Relaxed structures: Fm-3m Al(111) on Cmcm ZrSi2(021)

9 cells of Al(111) on 2 of ZrSi2(021), with [2-31] along [100]; the film is strained by +1.0% and −2.3% in the plane and +0.7% along its normal. The learned potential PET-MAD placed the film on the substrate, for up to three pairs of terminations. DFT then relaxed up to 6 Å on each side of the interface, with the rest of the substrate held and the rest of the film rigid, and the same atoms of each slab alone.

The interface (Al54Si32Zr16), relaxed in r2SCAN+rVV10:
102
Lattice="-7.3641 0 0 1.841 -8.2624 0 0 0 40.32" pbc="T T F"
Si -3.679 -3.337 7.446
Si 0.003 -3.337 7.446
Si -3.679 -7.183 7.919
Si 0.003 -7.183 7.919
Zr -5.521 -1.564 8.521
Zr -1.839 -1.564 8.521
Zr -5.524 -5.125 8.68
Zr -1.842 -5.125 8.68
Si -5.52 -7.873 9.386
Si -1.838 -7.873 9.386
Si -3.681 -3.14 9.769
Si 0.001 -3.14 9.769
Si -3.683 -5.346 10.695
Si -0.001 -5.346 10.695
Si -5.523 -0.494 11.121
Si -1.841 -0.494 11.121
Zr -5.523 -3.209 11.783
Zr -1.841 -3.209 11.783
Zr -5.524 -6.826 12.047
Zr -1.842 -6.826 12.047
Si -3.682 -1.289 12.718
Si 0 -1.289 12.718
Si -3.682 -4.729 13.06
Si 0 -4.729 13.06
Si -3.682 -6.922 14.019
Si 0 -6.922 14.019
Si -5.523 -2.1 14.361
Si -1.841 -2.1 14.361
Zr -5.524 -4.839 15.064
Zr -1.84 -4.844 15.059
Zr -3.689 -0.177 15.306
Zr -0.006 -0.174 15.302
Si -3.685 -2.907 15.999
Si 0.001 -2.909 16
Si -3.684 -6.368 16.357
Si 0.003 -6.38 16.357
Si -5.549 -0.334 17.261
Si -1.848 -0.349 17.264
Si -5.518 -3.731 17.679
Si -1.849 -3.731 17.651
Zr -1.844 -6.512 18.342
Zr -5.525 -6.473 18.371
Zr -3.719 -1.772 18.584
Zr -0.016 -1.823 18.615
Si -0.001 -4.55 19.136
Si -3.634 -4.495 19.231
Si -3.709 -8.174 19.573
Si 0.037 -8.226 19.571
Al 0.135 -6.366 21.258
Al -2.459 -5.556 21.346
Al -5.176 -4.656 21.33
Al -3.083 -2.855 21.318
Al -5.68 -1.875 21.261
Al -3.67 -0.052 21.328
Al -0.392 -3.639 21.419
Al -4.648 -7.282 21.613
Al -0.969 -1.058 21.592
Al -1.385 -6.79 23.683
Al 0.673 -4.963 23.707
Al -1.993 -4.063 23.702
Al -4.631 -3.127 23.656
Al -2.613 -1.302 23.733
Al -5.268 -0.381 23.703
Al 1.24 -7.703 23.783
Al -4.043 -5.865 23.763
Al 0.083 -2.233 23.794
Al -0.331 -7.995 26.05
Al -2.991 -7.077 26.05
Al -5.65 -6.159 26.05
Al -0.945 -5.241 26.05
Al -3.604 -4.323 26.05
Al -6.264 -3.405 26.05
Al -1.559 -2.487 26.05
Al -4.218 -1.569 26.05
Al -6.877 -0.651 26.05
Al -4.559 -7.383 28.364
Al 0.146 -6.465 28.364
Al -2.513 -5.547 28.364
Al -5.173 -4.629 28.364
Al -0.468 -3.711 28.364
Al -3.127 -2.793 28.364
Al -5.786 -1.875 28.364
Al -1.082 -0.957 28.364
Al -3.741 -0.039 28.364
Al 1.22 -7.676 30.67
Al -1.439 -6.758 30.67
Al -4.098 -5.84 30.67
Al 0.607 -4.922 30.67
Al -2.053 -4.004 30.67
Al -4.712 -3.086 30.67
Al -0.007 -2.168 30.67
Al -2.666 -1.25 30.67
Al -5.325 -0.332 30.67
Al -0.364 -7.973 32.997
Al -3.024 -7.055 32.997
Al -5.683 -6.137 32.997
Al -0.978 -5.219 32.997
Al -3.637 -4.301 32.997
Al -6.297 -3.383 32.997
Al -1.592 -2.465 32.997
Al -4.251 -1.547 32.997
Al -6.91 -0.629 32.997

The strained slab of Fm-3m Al(111) alone (Al54), relaxed in r2SCAN+rVV10:
54
Lattice="-7.3641 0 0 1.841 -8.2624 0 0 0 25.6" pbc="T T F"
Al -4.505 -7.476 6.985
Al 0.2 -6.558 6.985
Al -2.459 -5.64 6.985
Al -5.118 -4.722 6.985
Al -0.413 -3.804 6.985
Al -3.073 -2.886 6.985
Al -5.732 -1.968 6.985
Al -1.027 -1.05 6.985
Al -3.686 -0.132 6.985
Al 1.264 -7.742 9.309
Al -1.396 -6.824 9.309
Al -4.055 -5.906 9.309
Al 0.65 -4.988 9.309
Al -2.009 -4.07 9.309
Al -4.669 -3.152 9.309
Al 0.036 -2.234 9.309
Al -2.623 -1.316 9.309
Al -5.282 -0.398 9.309
Al -0.325 -8.039 11.644
Al -2.985 -7.121 11.644
Al -5.644 -6.203 11.644
Al -0.939 -5.285 11.644
Al -3.598 -4.367 11.644
Al -6.258 -3.449 11.644
Al -1.553 -2.531 11.644
Al -4.212 -1.613 11.644
Al -6.871 -0.695 11.644
Al -4.553 -7.427 13.957
Al 0.152 -6.509 13.957
Al -2.507 -5.591 13.957
Al -5.167 -4.673 13.957
Al -0.462 -3.755 13.957
Al -3.121 -2.837 13.957
Al -5.78 -1.919 13.957
Al -1.075 -1.001 13.957
Al -3.735 -0.083 13.957
Al 1.226 -7.72 16.263
Al -1.433 -6.802 16.263
Al -4.092 -5.884 16.263
Al 0.613 -4.966 16.263
Al -2.046 -4.048 16.263
Al -4.706 -3.13 16.263
Al -0.001 -2.212 16.263
Al -2.66 -1.294 16.263
Al -5.319 -0.376 16.263
Al -0.358 -8.017 18.59
Al -3.018 -7.099 18.59
Al -5.677 -6.181 18.59
Al -0.972 -5.263 18.59
Al -3.631 -4.345 18.59
Al -6.291 -3.427 18.59
Al -1.586 -2.509 18.59
Al -4.245 -1.591 18.59
Al -6.904 -0.672 18.59
